Relaxed point defects in PtGe (Pnma)

Each is one defect in a periodic cell, named by the atoms that it adds and removes. Nearby atoms may have rearranged, and its site needn't be the most stable one. Unless it was free, the lattice is the bulk crystal's, which may come from another functional.

As in place of one Pt atom (AsGe32Pt31), relaxed in r2SCAN:
64
Lattice="-5.7771 7.4245 -6.1248 5.7771 7.4245 -6.1248 0 14.8489 -24.4993" pbc="T T T"
Pt 2.902 25.047 -32.526
Pt -2.909 25.055 -32.511
Pt -0.008 25.047 -31.816
Ge -4.095 23.204 -31.224
Ge 1.838 23.204 -31.166
Pt 0.032 23.203 -29.459
Ge 1.109 21.367 -28.123
Ge -4.696 21.186 -27.975
Ge -1.073 19.553 -27.074
Ge 4.673 19.475 -27.014
Pt 2.872 21.337 -26.378
Pt -2.872 21.352 -26.351
Pt 0.001 17.715 -25.775
Pt -0.009 21.39 -25.699
Ge -3.941 19.454 -25.018
Ge 1.792 19.494 -25.042
Ge 3.945 17.628 -24.001
Ge -1.79 17.69 -24.001
Pt -0.001 19.512 -23.325
As 0.231 15.779 -22.953
Pt -2.783 15.779 -22.679
Pt 2.894 15.779 -22.694
Ge -4.668 17.615 -21.999
Ge 1.081 17.797 -21.85
Ge 4.693 15.779 -20.949
Ge -1.148 15.779 -20.722
Pt -2.905 17.646 -20.253
Pt 2.906 17.63 -20.227
Pt -0.005 13.875 -19.497
Pt -0.005 17.683 -19.497
Ge -3.973 15.779 -18.905
Ge 1.805 15.779 -18.903
Ge -1.816 13.92 -17.819
Ge 3.983 13.937 -17.836
Pt -0.001 12.016 -17.212
Pt 0.023 15.779 -17.184
Pt -2.886 12.066 -16.506
Pt 2.892 12.097 -16.502
Ge 1.074 13.901 -15.883
Ge -4.701 13.931 -15.838
Ge -1.073 12.005 -14.824
Ge 4.673 12.083 -14.765
Pt -2.876 13.936 -14.151
Pt 2.868 13.928 -14.137
Pt 0.001 13.843 -13.525
Pt -0.009 10.168 -13.449
Ge -3.941 12.104 -12.769
Ge 1.792 12.065 -12.793
Ge -1.795 10.197 -11.711
Ge 3.961 10.214 -11.694
Pt 0.005 8.355 -11.05
Pt -0.001 12.046 -11.075
Pt -2.872 8.355 -10.369
Pt 2.899 8.355 -10.37
Ge -4.703 10.233 -9.758
Ge 1.077 10.203 -9.713
Ge 4.721 8.355 -8.656
Ge -1.092 8.355 -8.64
Pt -0.008 6.51 -7.317
Ge 3.987 6.444 -5.627
Ge -1.832 6.506 -5.626
Pt -0.001 4.692 -4.962
Pt -2.886 4.644 -4.256
Pt 2.892 4.613 -4.253

As in place of one Ge atom (AsGe31Pt32), relaxed in r2SCAN:
64
Lattice="-5.7771 7.4245 -6.1248 5.7771 7.4245 -6.1248 0 14.8489 -24.4993" pbc="T T T"
Pt -2.9 25.065 -32.505
Pt 2.877 25.05 -32.5
Pt -0.013 25.055 -31.809
Ge -3.964 23.203 -31.161
Ge 1.813 23.204 -31.151
Pt 0.017 23.204 -29.442
Ge -4.685 21.352 -28.093
Ge 1.082 21.352 -28.097
Ge -1.08 19.491 -27.026
Ge 4.697 19.489 -27.025
Pt -2.877 21.308 -26.387
Pt 2.87 21.352 -26.375
Pt -0.013 17.637 -25.684
Pt -0.011 21.352 -25.682
Ge -3.966 19.481 -25.03
Ge 1.81 19.492 -25.034
Ge -1.805 17.632 -23.964
Ge 3.968 17.637 -23.967
Pt 0.019 15.778 -23.317
Pt 0.021 19.485 -23.31
Pt -2.867 15.778 -22.616
Pt 2.91 15.779 -22.621
Ge -4.695 17.63 -21.973
Ge 1.091 17.631 -21.969
Ge -1.073 15.778 -20.901
Ge 4.697 15.78 -20.905
Pt -2.907 17.631 -20.251
Pt 2.9 17.676 -20.263
Pt -0.016 13.908 -19.562
Pt -0.017 17.649 -19.562
Ge -3.966 15.779 -18.906
As 1.811 15.78 -18.894
Ge -1.811 13.923 -17.842
Ge 3.995 13.904 -17.825
Pt 0.014 12.058 -17.188
Pt 0.006 15.779 -17.173
Pt -2.872 12.077 -16.5
Pt 2.902 12.059 -16.493
Ge -4.694 13.921 -15.844
Ge 1.083 13.917 -15.843
Ge -1.08 12.067 -14.777
Ge 4.696 12.068 -14.776
Pt -2.901 13.933 -14.127
Pt 2.878 13.918 -14.131
Pt -0.009 10.206 -13.433
Pt -0.013 13.921 -13.436
Ge -3.967 12.077 -12.781
Ge 1.81 12.067 -12.785
Ge -1.782 10.231 -11.701
Ge 3.966 10.212 -11.717
Pt 0.026 8.356 -11.06
Pt 0.021 12.074 -11.061
Pt -2.85 8.355 -10.37
Pt 2.899 8.355 -10.37
Ge -4.694 10.217 -9.718
Ge 1.084 10.214 -9.718
Ge -1.077 8.355 -8.651
Ge 4.696 8.355 -8.649
Pt -0.012 6.502 -7.31
Ge -1.808 6.496 -5.593
Ge 3.972 6.501 -5.59
Pt 0.014 4.65 -4.938
Pt -2.873 4.632 -4.25
Pt 2.903 4.65 -4.243
